Computed properties of Fr2AuScBr2Cl4 (I4/mmm)

This crystal was built from Fr2AgBiCl6 (Fm-3m; itself a constructed crystal) by replacing 33.3% of the Cl by Br in an ordered pattern, then replacing Bi by Sc, then replacing Ag by Au.

We optimised the atoms and lattice with plane-wave r2SCAN in our DFT code, keeping the symmetry. We then ran the hybrid HSE06 (our DFT code) on the result. For comparison we relaxed it with PBEsol (our DFT code) and r2SCAN+SOC (our DFT code).

Computing times, on virtual CPUs of a shared AMD EPYC server
Method | k-points | One run
r2SCAN (our DFT code) | 4×4×4 | 50 s on 1 CPU
PBEsol (our DFT code) | 4×4×4 | 43 s on 1 CPU
r2SCAN+SOC (our DFT code) | 4×4×4 | 46 s on 2 CPUs
TASK (VASP) | 4×4×4 | not given
PBE0 (VASP) | 2×2×2 | not given
HSE06 (our DFT code) | 2×2×2 | 54 s on 1 CPU
HSE06+BSE (VASP) | 4×4×4 | not given
One run is the wall time to compute the 10-atom cell from scratch, at fixed geometry with those k-points, plus any analysis of its bands, orbitals and charges, which differs between methods. The time of a method with +BSE in its name includes its semilocal bands and screening, but not the run whose gap it borrows.

The formation energy's elemental references include the Br2 molecule.

Property | r2SCAN | HSE06 | PBEsol | r2SCAN+SOC
Band gap (eV) | 2.49 | 3.47 | 2.04 | 2.36
Formation energy (eV/atom) | −1.876 | n/a | −1.643 | −1.864
Volume per atom (Å³) | 33.09 | n/a | 31.46 | 33.11
Harmonic-mean electron mass (m_e) | 0.525 | n/a | 0.521 | 0.528
Harmonic-mean hole mass (m_e) | 0.90 | n/a | 0.76 | 1.06
Long-wavelength refractive index | 1.84 | n/a | 1.97 | n/a
Highest TO phonon at Γ (cm⁻¹) | 313 | n/a | 310 | n/a

In r2SCAN the gap is indirect; the valence edge is mainly Au d and Cl p; the conduction edge is mainly Sc d and Au s. Excitons were added by the Bethe-Salpeter equation (HSE06+BSE, in VASP), on r2SCAN bands moved rigidly to the gap of HSE06. In tests, such excitons' binding energies lay 10 to 90% above those of published calculations. The ions are held still. In a polar crystal their screening weakens the real binding, at times severalfold if it is well under 1 eV. The equation's k-mesh and limited bands can put its refractive index 5% off, or 10% near the absorption edge. HSE06's gap is often 1 to 3 eV too narrow in a wide-gap crystal, and about 1 eV in a thin film, which puts the excitons too low by as much, and an index up to 15% too high. In HSE06+BSE, the lowest direct exciton's binding energy is 1.23 eV and the mean refractive index at 589 nm is 2.02. The binding energy counts from the smallest direct gap, and that exciton is dark or weak.

At 0 K, r2SCAN finds a vibration that is very soft or unstable.

Tetragonal, I4/mmm (No. 139), with a = 7.978 Å, c = 10.398 Å
Br 4e (0, 0, 0.2356)
Cl 8h (0.283, 0.283, 0)
Au 2a (0, 0, 0)
Sc 2b (0, 0, 1/2)
Fr 4d (0, 1/2, 1/4)

Sc has 2 Br at 2.75 and 4 Cl at 2.45 Å.